Relaxed structures from a DFT study of SiH2Cl2 adsorbed on Si-terminated ZrSi2(021) (axes c < a < b)

They can include metastable forms and reference structures, such as a clean host or a free molecule. Learned potentials proposed many of the starting structures, and made any amorphous part.

A slab (Cl2H2Si37Zr18), relaxed in rev-vdW-DF2 with the first 30 atoms held:
59
Lattice="9.9472 0 0 -3.7619 9.2084 0 0 0 25" pbc="T T F"
Si 2.498 0.55 6
Si 4.559 3.619 6
Si 6.621 6.689 6
Si 7.399 1.712 6.352
Si -0.487 4.781 6.352
Si 1.575 7.851 6.352
Zr 9.669 0.187 7.045
Zr 1.783 3.256 7.045
Zr 3.845 6.326 7.045
Zr 4.782 1.242 7.301
Zr 6.844 4.311 7.301
Zr -1.041 7.381 7.301
Si -0.833 2.787 7.994
Si 1.229 5.856 7.994
Si 3.291 8.926 7.994
Si 2.007 0.879 8.345
Si 4.068 3.949 8.345
Si 6.13 7.018 8.345
Si 5.917 2.707 9.291
Si -1.969 5.777 9.291
Si 0.093 8.846 9.291
Si 8.756 0.8 9.642
Si 0.871 3.869 9.642
Si 2.932 6.939 9.642
Zr 3.141 2.345 10.335
Zr 5.202 5.414 10.335
Zr -2.683 8.484 10.335
Zr 6.14 0.33 10.591
Zr 8.202 3.4 10.591
Zr 0.316 6.469 10.591
Si 0.512 1.878 11.279
Si 2.573 4.952 11.282
Si 4.641 8.024 11.277
Si 5.397 3.055 11.657
Si -2.482 6.128 11.663
Si -0.427 9.189 11.665
Si 7.223 1.83 12.59
Si -0.652 4.896 12.598
Si 1.407 7.959 12.594
Si 2.248 2.935 13.001
Si 4.316 6.02 12.994
Si -3.557 9.072 13.016
Zr 4.558 1.395 13.634
Zr 6.612 4.461 13.633
Zr -1.253 7.523 13.658
Zr -0.4 2.488 13.869
Zr 1.665 5.561 13.924
Zr 3.731 8.637 13.862
Si 1.815 1.016 14.541
Si 3.92 4.056 14.456
Si 5.933 7.143 14.533
Si 7.02 1.963 14.928
Si -0.902 5.022 14.93
Si 1.201 8.136 14.93
H 1.494 5.358 16.026
H 3.842 6.151 16.812
Si 2.544 5.513 17.116
Cl 2.778 3.651 17.948
Cl 1.52 6.704 18.456

A slab (Cl2H2Si37Zr18), relaxed in rev-vdW-DF2 with the first 30 atoms held:
59
Lattice="9.9472 0 0 -3.7619 9.2084 0 0 0 25" pbc="T T F"
Si 2.498 0.55 6
Si 4.559 3.619 6
Si 6.621 6.689 6
Si 7.399 1.712 6.352
Si -0.487 4.781 6.352
Si 1.575 7.851 6.352
Zr 9.669 0.187 7.045
Zr 1.783 3.256 7.045
Zr 3.845 6.326 7.045
Zr 4.782 1.242 7.301
Zr 6.844 4.311 7.301
Zr -1.041 7.381 7.301
Si -0.833 2.787 7.994
Si 1.229 5.856 7.994
Si 3.291 8.926 7.994
Si 2.007 0.879 8.345
Si 4.068 3.949 8.345
Si 6.13 7.018 8.345
Si 5.917 2.707 9.291
Si -1.969 5.777 9.291
Si 0.093 8.846 9.291
Si 8.756 0.8 9.642
Si 0.871 3.869 9.642
Si 2.932 6.939 9.642
Zr 3.141 2.345 10.335
Zr 5.202 5.414 10.335
Zr -2.683 8.484 10.335
Zr 6.14 0.33 10.591
Zr 8.202 3.4 10.591
Zr 0.316 6.469 10.591
Si 0.512 1.878 11.277
Si 2.573 4.953 11.285
Si 4.64 8.024 11.277
Si 5.397 3.056 11.659
Si -2.484 6.128 11.663
Si -0.427 9.19 11.663
Si 7.223 1.83 12.59
Si -0.651 4.896 12.597
Si 1.406 7.96 12.597
Si 2.243 2.932 12.995
Si 4.319 6.024 12.995
Si -3.558 9.072 13.018
Zr 4.557 1.395 13.635
Zr 6.617 4.462 13.635
Zr -1.256 7.525 13.651
Zr -0.398 2.487 13.865
Zr 1.668 5.561 13.918
Zr 3.733 8.636 13.865
Si 3.928 4.043 14.434
Si 1.818 1.018 14.54
Si 5.931 7.141 14.54
Si 7.025 1.963 14.929
Si -0.897 5.025 14.929
Si 1.195 8.138 14.929
H 2.139 5.246 15.971
Si 1.603 5.603 17.345
H 0.38 6.425 17.456
Cl 1.308 3.773 18.223
Cl 3.184 6.569 18.227

A slab (Cl2H2Si37Zr18), relaxed in rev-vdW-DF2 with the first 30 atoms held:
59
Lattice="9.9472 0 0 -3.7619 9.2084 0 0 0 25" pbc="T T F"
Si 2.498 0.55 6
Si 4.559 3.619 6
Si 6.621 6.689 6
Si 7.399 1.712 6.352
Si -0.487 4.781 6.352
Si 1.575 7.851 6.352
Zr 9.669 0.187 7.045
Zr 1.783 3.256 7.045
Zr 3.845 6.326 7.045
Zr 4.782 1.242 7.301
Zr 6.844 4.311 7.301
Zr -1.041 7.381 7.301
Si -0.833 2.787 7.994
Si 1.229 5.856 7.994
Si 3.291 8.926 7.994
Si 2.007 0.879 8.345
Si 4.068 3.949 8.345
Si 6.13 7.018 8.345
Si 5.917 2.707 9.291
Si -1.969 5.777 9.291
Si 0.093 8.846 9.291
Si 8.756 0.8 9.642
Si 0.871 3.869 9.642
Si 2.932 6.939 9.642
Zr 3.141 2.345 10.335
Zr 5.202 5.414 10.335
Zr -2.683 8.484 10.335
Zr 6.14 0.33 10.591
Zr 8.202 3.4 10.591
Zr 0.316 6.469 10.591
Si 0.513 1.877 11.275
Si 2.575 4.952 11.273
Si 4.642 8.024 11.275
Si 5.395 3.058 11.664
Si -2.492 6.142 11.681
Si -0.442 9.192 11.681
Si 7.223 1.83 12.59
Si -0.667 4.909 12.596
Si 1.388 7.969 12.596
Si 2.258 2.95 12.974
Si 4.308 6.002 12.974
Si -3.555 9.07 13.034
Zr 4.559 1.393 13.644
Zr 6.62 4.462 13.644
Zr -1.263 7.53 13.731
Zr -0.393 2.49 13.856
Zr 1.667 5.562 13.868
Zr 3.731 8.631 13.856
Si 1.842 1.08 14.518
Si 3.881 4.074 14.511
Si 5.882 7.094 14.519
Si 7.033 1.957 14.929
Si -0.855 4.998 14.934
Si 1.235 8.11 14.934
H -1.358 7.592 15.897
H -3.268 8.877 17.009
Si -2.049 8.059 17.16
Cl -2.464 6.315 18.159
Cl -0.592 9.109 18.154
